Relaxed structures from a DFT study of W on Hf's site in HfZrO4 (Pc)

They can include metastable forms and reference structures, such as a clean host or a free molecule. Learned potentials proposed many of the starting structures, and made any amorphous part.

A periodic cell (Hf23O96WZr24, charge -1, net moment 3 μB), relaxed in HSE06:
144
Lattice="-5.2731 -10.1022 5.0861 -5.25 5.0511 -10.1482 5.2808 -5.0511 -10.1641" pbc="T T T"
Zr -0.138 -1.164 -17.787
O -1.384 -4.854 -16.496
O -1.385 0.191 -16.506
O -0.7 -2.185 -15.953
Hf -2.425 -6.198 -15.23
Hf 0.201 -3.864 -15.234
Hf -2.43 -1.169 -15.231
W -4.837 -8.849 -15.029
O -3.821 -5.239 -13.951
O -1.183 -4.861 -13.96
O -3.811 -0.177 -13.958
O -1.178 0.184 -13.973
O -1.932 -7.229 -13.43
O -4.551 -2.874 -13.414
O 0.705 -2.864 -13.436
O -1.924 -2.174 -13.42
O -4.587 -7.938 -13.197
Zr -2.76 -8.914 -12.653
Zr -0.152 -6.238 -12.686
Zr -2.778 -3.862 -12.679
Zr 2.485 -3.886 -12.69
Zr -0.139 -1.179 -12.697
Zr -2.784 1.194 -12.684
Zr -5.426 -6.203 -12.645
O 3.712 -5.027 -11.544
O -4.026 -10.298 -11.393
O -1.393 -9.927 -11.404
O -4.04 -5.227 -11.392
O 1.158 -5.223 -11.413
O -1.43 -4.873 -11.408
O -4.035 -0.181 -11.411
O -1.399 0.186 -11.425
O -0.717 -7.258 -10.882
O -3.345 -2.851 -10.875
O 1.925 -2.871 -10.878
O -5.969 -2.193 -10.869
O -0.711 -2.192 -10.892
O -3.332 2.187 -10.864
O -3.315 -7.927 -10.816
O -5.968 -7.219 -10.812
Hf 2.817 -6.224 -10.163
Hf 0.176 -3.869 -10.151
Hf -2.442 -1.17 -10.157
Hf -2.437 -11.285 -10.135
Hf -5.066 -8.921 -10.147
Hf 0.191 -8.938 -10.142
Hf -2.44 -6.231 -10.131
Hf -5.079 -3.868 -10.13
Hf -5.075 1.176 -10.138
O -3.817 -10.28 -8.876
O -1.177 -9.939 -8.868
O -3.815 -5.226 -8.869
O 1.449 -5.228 -8.89
O -6.452 -4.872 -8.871
O -1.182 -4.88 -8.879
O 4.099 -4.856 -8.936
O -3.812 -0.184 -8.88
O -6.447 0.177 -8.876
O -1.185 0.176 -8.9
O 0.719 -7.911 -8.354
O 0.718 -2.872 -8.352
O -1.913 -2.19 -8.364
O -1.919 -12.294 -8.338
O -4.554 -7.927 -8.322
O -7.195 -7.22 -8.312
O -1.913 -7.233 -8.327
O 3.352 -7.224 -8.342
O -4.547 -2.868 -8.336
O -7.172 -2.187 -8.342
O -4.556 2.174 -8.33
Zr -0.144 -11.337 -7.563
Zr -2.771 -8.929 -7.601
Zr 2.487 -8.909 -7.616
Zr -5.411 -6.236 -7.599
Zr -0.138 -6.233 -7.602
Zr -8.065 -3.872 -7.601
Zr -2.775 -3.863 -7.598
Zr 2.504 -3.87 -7.636
Zr -5.409 -1.183 -7.601
Zr -0.142 -1.185 -7.626
Zr -2.781 1.191 -7.61
O -1.404 0.176 -6.36
O -4.038 -10.29 -6.34
O 1.234 -10.262 -6.339
O -1.406 -9.93 -6.325
O -9.296 -5.233 -6.326
O -4.038 -5.235 -6.328
O 1.231 -5.226 -6.34
O -6.665 -4.856 -6.327
O -1.406 -4.87 -6.334
O -4.037 -0.178 -6.336
O -0.683 -12.312 -5.78
O -3.341 -7.912 -5.794
O 1.916 -7.899 -5.801
O -5.977 -7.239 -5.79
O -0.712 -7.246 -5.799
O -3.348 -2.856 -5.806
O 1.927 -2.862 -5.798
O -8.571 -2.803 -5.842
O -5.962 -2.173 -5.783
O -0.714 -2.2 -5.828
O -3.34 2.186 -5.789
Hf -2.419 -11.317 -5.066
Hf -5.077 -8.932 -5.077
Hf 0.18 -8.927 -5.072
Hf -7.715 -6.219 -5.074
Hf -2.448 -6.227 -5.068
Hf -5.085 -3.869 -5.066
Hf 0.187 -3.86 -5.065
Hf -2.442 -1.175 -5.076
O -3.829 -10.284 -3.817
O -1.201 -9.91 -3.803
O -9.082 -5.271 -3.75
O -3.823 -5.224 -3.803
O -6.458 -4.873 -3.799
O -1.187 -4.885 -3.809
O -3.832 -0.19 -3.806
O -1.189 0.178 -3.844
O -4.56 -7.923 -3.272
O -7.191 -7.233 -3.265
O -1.928 -7.233 -3.268
O -4.57 -2.871 -3.262
O 0.701 -2.863 -3.265
O -1.92 -2.213 -3.313
O -1.945 -12.253 -3.229
Zr -2.792 -8.923 -2.543
Zr -5.421 -6.239 -2.528
Zr -0.157 -6.236 -2.53
Zr -2.784 -3.859 -2.527
Zr -0.171 -1.151 -2.5
O -4.046 -10.289 -1.267
O -4.055 -5.24 -1.252
O -1.423 -4.88 -1.26
O -1.424 -9.91 -1.249
O -3.353 -7.907 -0.74
O -5.995 -7.255 -0.733
O -3.365 -2.857 -0.733
O -0.724 -2.224 -0.719
Hf -2.464 -11.282 0.018
Hf -5.089 -8.93 -0.007
Hf -2.463 -6.234 0.013
O -3.843 -10.277 1.267
O -3.817 -5.216 1.276
O -4.554 -7.908 1.767

A periodic cell (Hf23O96WZr24, charge -2, net moment 2 μB), relaxed in HSE06:
144
Lattice="-5.2731 -10.1022 5.0861 -5.25 5.0511 -10.1482 5.2808 -5.0511 -10.1641" pbc="T T T"
Zr -0.158 -1.166 -17.78
O -1.406 -4.883 -16.481
O -1.387 0.19 -16.498
O -0.714 -2.194 -15.932
Hf -2.445 -6.258 -15.189
Hf 0.191 -3.868 -15.225
Hf -2.433 -1.163 -15.216
W -4.65 -8.819 -14.953
O -1.178 0.193 -13.968
O -3.843 -5.254 -13.936
O -1.192 -4.839 -13.948
O -3.815 -0.172 -13.948
O -1.927 -7.166 -13.364
O -4.55 -2.873 -13.405
O 0.698 -2.862 -13.425
O -1.934 -2.162 -13.397
O -4.7 -7.986 -13.058
Zr -2.84 -8.903 -12.728
Zr -0.155 -6.234 -12.671
Zr -2.778 -3.869 -12.676
Zr 2.48 -3.881 -12.69
Zr -0.141 -1.171 -12.695
Zr -2.791 1.206 -12.671
Zr -5.444 -6.194 -12.625
O 3.697 -5.041 -11.561
O -4.025 -10.307 -11.379
O -1.378 -9.932 -11.416
O -4.045 -5.218 -11.384
O 1.155 -5.212 -11.401
O -1.431 -4.861 -11.394
O -4.036 -0.175 -11.401
O -1.405 0.193 -11.42
O 1.933 -2.87 -10.867
O -3.343 -2.847 -10.865
O -5.966 -2.191 -10.877
O -0.705 -2.183 -10.88
O -3.341 2.201 -10.855
O -3.321 -7.915 -10.782
O -5.978 -7.2 -10.768
O -0.699 -7.242 -10.843
Hf -5.052 -8.912 -10.152
Hf 2.824 -6.214 -10.156
Hf -2.443 -1.166 -10.153
Hf -2.427 -11.264 -10.139
Hf 0.181 -8.949 -10.138
Hf -2.437 -6.242 -10.124
Hf -5.08 -3.861 -10.125
Hf 0.173 -3.866 -10.143
Hf -5.075 1.18 -10.121
O -3.814 -10.281 -8.869
O -1.167 -9.951 -8.858
O -3.815 -5.224 -8.864
O 1.453 -5.227 -8.883
O -6.454 -4.878 -8.885
O -1.178 -4.878 -8.866
O 4.111 -4.846 -8.939
O -3.813 -0.196 -8.871
O -6.449 0.17 -8.869
O -1.187 0.173 -8.9
O -7.154 -2.202 -8.377
O -1.915 -2.196 -8.363
O -1.912 -12.291 -8.308
O -4.56 -7.933 -8.302
O 0.715 -7.914 -8.343
O -7.211 -7.208 -8.296
O -1.918 -7.23 -8.306
O 3.344 -7.229 -8.339
O -4.551 -2.871 -8.322
O 0.716 -2.877 -8.344
O -4.582 2.13 -8.289
Zr -2.766 -8.939 -7.595
Zr 2.481 -8.917 -7.597
Zr -5.416 -6.239 -7.602
Zr -0.135 -6.236 -7.598
Zr -8.07 -3.875 -7.648
Zr -2.775 -3.867 -7.595
Zr 2.519 -3.873 -7.64
Zr -5.422 -1.182 -7.589
Zr -0.147 -1.189 -7.633
Zr -2.791 1.202 -7.601
Zr -0.111 -11.384 -7.51
O -1.415 0.163 -6.365
O -4.046 -10.284 -6.338
O 1.214 -10.218 -6.329
O -1.414 -9.936 -6.317
O -9.293 -5.191 -6.32
O -4.038 -5.242 -6.325
O 1.23 -5.224 -6.335
O -1.408 -4.868 -6.325
O -6.667 -4.831 -6.346
O -4.049 -0.187 -6.323
O -8.65 -2.689 -6.052
O -3.339 -7.914 -5.781
O 1.91 -7.884 -5.787
O -5.983 -7.228 -5.792
O -0.715 -7.242 -5.791
O -3.353 -2.859 -5.802
O 1.927 -2.869 -5.787
O -5.984 -2.189 -5.756
O -0.717 -2.201 -5.827
O -3.338 2.182 -5.766
O -0.643 -12.297 -5.707
Hf -2.413 -11.32 -5.056
Hf -5.084 -8.923 -5.076
Hf 0.171 -8.922 -5.064
Hf -7.722 -6.181 -5.074
Hf -2.451 -6.226 -5.063
Hf -5.088 -3.88 -5.064
Hf 0.185 -3.858 -5.062
Hf -2.449 -1.176 -5.071
O -1.196 0.178 -3.852
O -3.838 -10.284 -3.822
O -1.215 -9.897 -3.797
O -3.824 -5.222 -3.798
O -6.457 -4.891 -3.819
O -1.189 -4.883 -3.804
O -3.839 -0.193 -3.798
O -9.146 -5.404 -3.73
O -4.563 -7.921 -3.271
O -7.192 -7.247 -3.272
O -1.928 -7.227 -3.264
O -4.579 -2.876 -3.254
O 0.691 -2.861 -3.256
O -1.922 -2.213 -3.31
O -1.976 -12.227 -3.201
Zr -2.8 -8.921 -2.551
Zr -5.438 -6.229 -2.524
Zr -0.158 -6.231 -2.526
Zr -2.791 -3.854 -2.519
Zr -0.176 -1.139 -2.488
O -4.05 -10.296 -1.276
O -1.422 -4.875 -1.254
O -1.432 -9.905 -1.248
O -4.05 -5.246 -1.246
O -3.353 -7.912 -0.748
O -6.01 -7.27 -0.75
O -3.362 -2.854 -0.73
O -0.719 -2.219 -0.709
Hf -2.472 -11.287 0.016
Hf -5.103 -8.938 -0.03
Hf -2.466 -6.233 0.009
O -3.86 -10.292 1.26
O -3.807 -5.221 1.287
O -4.567 -7.913 1.705

A periodic cell (Hf23O96WZr24, charge -3, net moment 1 μB), relaxed in HSE06:
144
Lattice="-5.2731 -10.1022 5.0861 -5.25 5.0511 -10.1482 5.2808 -5.0511 -10.1641" pbc="T T T"
Zr -0.143 -1.11 -17.82
O -1.406 -4.876 -16.478
O -1.387 0.179 -16.511
O -0.702 -2.192 -15.954
Hf 0.154 -3.893 -15.232
Hf -2.422 -1.162 -15.231
Hf -2.601 -6.413 -15.038
W -4.764 -8.476 -14.777
O -3.806 -0.164 -13.959
O -1.167 0.201 -13.993
O -3.806 -5.128 -13.908
O -1.181 -4.867 -13.93
O 0.692 -2.872 -13.42
O -4.544 -2.836 -13.403
O -1.92 -2.153 -13.418
O -1.969 -7.122 -13.17
Zr -2.804 -8.923 -12.661
O -4.774 -8.264 -12.733
Zr -5.353 -6.305 -12.722
Zr -0.129 -6.217 -12.661
Zr 2.495 -3.871 -12.695
Zr -2.745 -3.849 -12.663
Zr -0.131 -1.166 -12.715
Zr -2.783 1.209 -12.684
O 3.727 -5.033 -11.566
O -3.974 -10.39 -11.388
O -1.345 -9.932 -11.42
O -3.996 -5.266 -11.398
O 1.186 -5.205 -11.402
O -1.391 -4.837 -11.381
O -4.036 -0.191 -11.407
O -1.399 0.19 -11.44
O -3.343 -2.857 -10.851
O 1.918 -2.857 -10.874
O -5.966 -2.2 -10.873
O -0.714 -2.174 -10.883
O -0.657 -7.214 -10.793
O -3.317 2.149 -10.831
O -3.243 -7.986 -10.689
O -5.948 -7.184 -10.739
Hf -2.426 -11.291 -10.157
Hf -5.042 -8.917 -10.206
Hf 2.837 -6.203 -10.163
Hf -5.076 -3.896 -10.161
Hf 0.174 -3.859 -10.153
Hf -2.452 -1.154 -10.155
Hf 0.205 -8.938 -10.136
Hf -2.42 -6.235 -10.133
Hf -5.073 1.172 -10.121
O -3.818 -10.294 -8.886
O -1.167 -9.946 -8.883
O -3.823 -5.23 -8.878
O 1.435 -5.233 -8.891
O -6.462 -4.878 -8.907
O -1.192 -4.866 -8.868
O 4.059 -4.787 -8.94
O -3.819 -0.179 -8.866
O -6.442 0.158 -8.864
O -1.192 0.184 -8.916
O -7.182 -2.209 -8.356
O -1.927 -2.185 -8.364
O -1.921 -12.288 -8.345
O -4.577 -7.945 -8.305
O 0.718 -7.92 -8.329
O -7.222 -7.2 -8.306
O -1.924 -7.209 -8.285
O 3.358 -7.217 -8.346
O -4.574 -2.882 -8.318
O 0.707 -2.875 -8.346
O -4.567 2.191 -8.321
Zr -8.103 -3.922 -7.656
Zr -0.113 -11.354 -7.57
Zr -2.778 -8.932 -7.629
Zr 2.507 -8.926 -7.567
Zr -5.422 -6.244 -7.621
Zr -0.137 -6.235 -7.609
Zr -2.795 -3.863 -7.609
Zr 2.5 -3.871 -7.647
Zr -0.155 -1.182 -7.649
Zr -2.804 1.213 -7.603
Zr -5.476 -1.203 -7.547
O -4.04 -10.282 -6.352
O -1.423 -9.921 -6.353
O -9.188 -5.351 -6.432
O -6.652 -4.828 -6.355
O -1.414 0.161 -6.385
O 1.184 -10.249 -6.313
O -4.034 -5.248 -6.339
O 1.226 -5.218 -6.342
O -1.413 -4.853 -6.329
O -4.063 -0.203 -6.322
O -8.767 -2.775 -6.058
O -0.73 -12.339 -5.844
O -3.34 -7.914 -5.793
O 1.913 -7.879 -5.798
O -5.988 -7.225 -5.802
O -0.707 -7.226 -5.788
O 1.932 -2.869 -5.788
O -3.377 -2.848 -5.811
O -0.715 -2.195 -5.831
O -3.332 2.141 -5.76
O -6.068 -2.214 -5.697
Hf -2.416 -11.29 -5.082
Hf -5.084 -8.915 -5.093
Hf 0.177 -8.914 -5.065
Hf -7.751 -6.182 -5.106
Hf -2.448 -6.226 -5.079
Hf -5.095 -3.886 -5.076
Hf 0.184 -3.855 -5.066
Hf -2.452 -1.169 -5.079
O -1.193 0.179 -3.868
O -3.842 -10.284 -3.846
O -1.208 -9.914 -3.849
O -9.143 -5.23 -3.812
O -3.828 -5.223 -3.808
O -6.472 -4.874 -3.829
O -1.193 -4.883 -3.809
O -3.828 -0.192 -3.796
O -4.567 -7.923 -3.287
O -7.215 -7.217 -3.262
O -1.931 -7.233 -3.278
O 0.685 -2.874 -3.252
O -1.935 -2.222 -3.325
O -1.977 -12.228 -3.205
O -4.6 -2.882 -3.247
Zr -2.774 -8.941 -2.574
Zr -5.433 -6.229 -2.543
Zr -0.16 -6.229 -2.53
Zr -2.791 -3.858 -2.524
Zr -0.162 -1.142 -2.497
O -4.036 -10.3 -1.318
O -1.392 -9.911 -1.3
O -1.424 -4.876 -1.25
O -4.039 -5.253 -1.249
O -3.341 -7.922 -0.774
O -6.005 -7.275 -0.775
O -3.349 -2.847 -0.738
O -0.711 -2.219 -0.71
Hf -5.094 -8.947 -0.058
Hf -2.441 -11.279 -0.028
Hf -2.462 -6.252 0.013
O -3.863 -10.285 1.191
O -3.799 -5.216 1.291
O -4.568 -7.908 1.665

A periodic cell (Hf23O96WZr24, charge -5, net moment 1 μB), relaxed in HSE06:
144
Lattice="-5.2731 -10.1022 5.0861 -5.25 5.0511 -10.1482 5.2808 -5.0511 -10.1641" pbc="T T T"
Zr -0.154 -1.053 -17.862
O -1.343 -4.803 -16.506
O -1.398 0.173 -16.499
O -0.682 -2.161 -15.915
Hf 0.171 -3.879 -15.224
Hf -2.422 -1.17 -15.224
Hf -2.681 -6.477 -14.992
W -4.876 -8.242 -14.724
O -3.817 -0.172 -13.951
O -1.172 0.222 -13.998
O -3.777 -5.072 -13.923
O -1.152 -4.846 -13.915
O 0.721 -2.856 -13.378
O -4.544 -2.822 -13.411
O -1.928 -2.145 -13.419
O -1.933 -7.127 -13.153
Zr -2.83 -8.914 -12.695
O -4.842 -8.337 -12.668
Zr -5.369 -6.321 -12.675
Zr -0.108 -6.189 -12.667
Zr -2.733 -3.842 -12.663
Zr -0.138 -1.143 -12.731
Zr -2.797 1.212 -12.685
Zr 2.551 -3.801 -12.645
O 3.693 -5.098 -11.585
O -3.963 -10.404 -11.429
O -1.337 -9.907 -11.446
O -3.975 -5.255 -11.399
O 1.18 -5.176 -11.388
O -1.389 -4.831 -11.374
O -4.064 -0.193 -11.399
O -1.457 0.173 -11.445
O -3.348 -2.851 -10.854
O -5.958 -2.19 -10.869
O -0.71 -2.163 -10.874
O -0.644 -7.187 -10.777
O 1.957 -2.865 -10.772
O -3.314 2.127 -10.804
O -3.227 -7.983 -10.726
O -5.908 -7.152 -10.654
Hf -2.426 -11.278 -10.211
Hf -5.028 -8.916 -10.226
Hf 0.202 -8.925 -10.159
Hf -5.084 -3.9 -10.16
Hf -2.473 -1.151 -10.157
Hf -2.425 -6.235 -10.134
Hf 2.799 -6.195 -10.15
Hf 0.164 -3.848 -10.139
Hf -5.085 1.18 -10.118
O -3.811 -10.286 -8.938
O -1.175 -9.922 -8.899
O 1.364 -5.268 -8.877
O -3.829 -5.224 -8.883
O -6.463 -4.882 -8.905
O -1.224 -4.86 -8.865
O 3.917 -4.762 -8.923
O -3.832 -0.175 -8.858
O -6.453 0.157 -8.877
O -1.206 0.194 -8.929
O -1.922 -12.274 -8.456
O -7.165 -2.206 -8.377
O -1.932 -2.175 -8.365
O -4.549 -7.934 -8.331
O 0.714 -7.93 -8.335
O -7.238 -7.196 -8.294
O -1.935 -7.22 -8.281
O 3.355 -7.216 -8.339
O -4.57 -2.876 -8.315
O 0.662 -2.917 -8.3
O -4.58 2.206 -8.314
Zr -0.111 -11.334 -7.66
Zr -8.116 -3.917 -7.656
Zr -0.14 -1.168 -7.69
Zr -2.786 -8.975 -7.596
Zr 2.517 -8.934 -7.575
Zr -5.426 -6.258 -7.636
Zr -0.163 -6.252 -7.618
Zr -2.802 -3.858 -7.61
Zr 2.439 -3.898 -7.59
Zr -2.815 1.223 -7.613
Zr -5.489 -1.19 -7.538
O -4.157 -10.165 -6.47
O -9.133 -5.445 -6.506
O 1.196 -10.262 -6.357
O -6.637 -4.824 -6.36
O -1.402 0.17 -6.402
O -1.399 -10.021 -6.312
O -4.037 -5.245 -6.349
O 1.207 -5.227 -6.331
O -1.42 -4.861 -6.325
O -4.042 -0.209 -6.31
O -0.761 -12.589 -6.184
O -8.75 -2.828 -6.088
O -3.33 -7.912 -5.794
O 1.915 -7.883 -5.806
O -0.71 -7.254 -5.793
O -5.989 -7.234 -5.818
O -3.374 -2.841 -5.808
O -0.707 -2.184 -5.832
O -3.329 2.145 -5.782
O 1.925 -2.916 -5.679
O -6.081 -2.205 -5.719
Hf -5.085 -8.94 -5.113
Hf 0.194 -8.943 -5.07
Hf -7.763 -6.174 -5.122
Hf -2.451 -6.237 -5.08
Hf -5.107 -3.872 -5.099
Hf -2.444 -1.148 -5.079
Hf 0.161 -3.849 -5.048
Hf -2.047 -11.54 -4.911
O -3.84 -10.319 -3.91
O -9.183 -5.219 -3.863
O -1.17 0.195 -3.87
O -1.191 -9.888 -3.793
O -3.839 -5.22 -3.825
O -6.486 -4.865 -3.844
O -1.208 -4.891 -3.807
O -3.789 -0.158 -3.775
O -4.565 -7.929 -3.307
O -7.221 -7.206 -3.263
O -1.939 -7.237 -3.283
O -4.599 -2.867 -3.262
O -1.934 -2.234 -3.346
O 0.651 -2.898 -3.212
O -2.124 -12.132 -2.844
Zr -2.786 -8.987 -2.627
Zr -5.432 -6.23 -2.57
Zr -0.168 -6.237 -2.532
Zr -2.8 -3.86 -2.54
Zr -0.168 -1.144 -2.497
O -4.033 -10.307 -1.349
O -1.382 -9.877 -1.277
O -4.049 -5.248 -1.274
O -1.446 -4.875 -1.257
O -3.337 -7.924 -0.824
O -5.997 -7.264 -0.813
O -3.362 -2.841 -0.758
O -0.723 -2.217 -0.687
Hf -5.08 -8.946 -0.09
Hf -2.436 -11.282 -0.049
Hf -2.468 -6.273 -0.006
O -3.865 -10.281 1.15
O -3.797 -5.202 1.251
O -4.523 -7.868 1.577
